Relaxed point defects in LaAsZnTe (P3m1)

Each is one defect in a periodic cell, named by the atoms that it adds and removes. Nearby atoms may have rearranged, and its site needn't be the most stable one. Unless it was free, the lattice is the bulk crystal's, which may come from another functional.

One Te vacancy (As18La18Te17Zn18), relaxed in r2SCAN+rVV10:
71
Lattice="-12.8862 0 0 6.4431 -11.1598 0 -19.3294 11.1598 14.2109" pbc="T T T"
As 2.133 -8.672 1.666
As -6.498 -8.648 1.685
As -8.605 -4.95 1.666
As -4.306 -4.954 1.677
As -0.013 -4.952 1.673
As -6.445 -1.239 1.676
As -2.158 -1.233 1.677
As -2.154 -8.687 1.767
As -10.735 -1.23 1.767
Zn -10.752 -6.192 2.421
Zn -6.494 -6.22 2.396
Zn -2.132 -6.222 2.41
Zn -12.859 -2.482 2.41
Zn -8.627 -2.497 2.404
Zn -4.301 -2.476 2.415
Zn -15.042 1.295 2.396
Zn -6.446 1.28 2.404
Zn -10.358 1.021 3.928
Te -10.737 -6.2 5.036
Te -6.415 -6.243 5.024
Te -2.164 -6.234 5.034
Te -4.293 -2.481 5.029
Te -12.864 -2.448 5.034
Te -8.609 -2.444 5.03
Te -14.982 1.238 5.024
Te -6.483 1.239 5.03
La -15.023 -3.726 6.982
La -10.736 -3.723 7.009
La -6.451 -3.728 6.976
La -17.178 0.011 6.976
La -12.891 -0.01 6.998
La -8.583 -0.004 7
La -19.325 3.72 7.009
La -15.031 3.719 7.003
La -10.732 3.729 6.998
As -19.345 -1.231 8.738
As -15.008 -1.228 8.738
As -12.868 2.47 8.745
As -23.622 6.172 8.738
As -10.736 -1.226 8.752
As -21.487 2.472 8.752
As -17.178 2.476 8.769
As -19.333 6.202 8.772
As -15.028 6.2 8.769
Zn -17.18 -2.48 9.531
Zn -12.881 -2.484 9.568
Zn -8.587 -2.486 9.564
Zn -19.322 1.241 9.564
Zn -15.033 1.241 9.56
Zn -10.736 1.239 9.574
Zn -21.47 4.958 9.568
Zn -17.18 4.959 9.552
Zn -12.886 4.96 9.56
Te -15.013 1.226 12.148
Te -25.749 4.949 12.148
Te -17.221 4.983 12.132
Te -23.633 8.685 12.116
Te -23.631 1.244 12.17
Te -19.372 1.23 12.155
Te -21.528 4.945 12.159
Te -27.932 8.723 12.155
Te -19.341 8.732 12.159
La -17.189 0.008 14.102
La -19.356 3.721 14.12
La -15.06 3.735 14.092
La -25.783 7.443 14.102
La -21.485 7.445 14.106
La -17.195 7.463 14.12
La -25.751 0.04 14.208
La -21.516 0.023 14.203
La -23.648 3.682 14.208
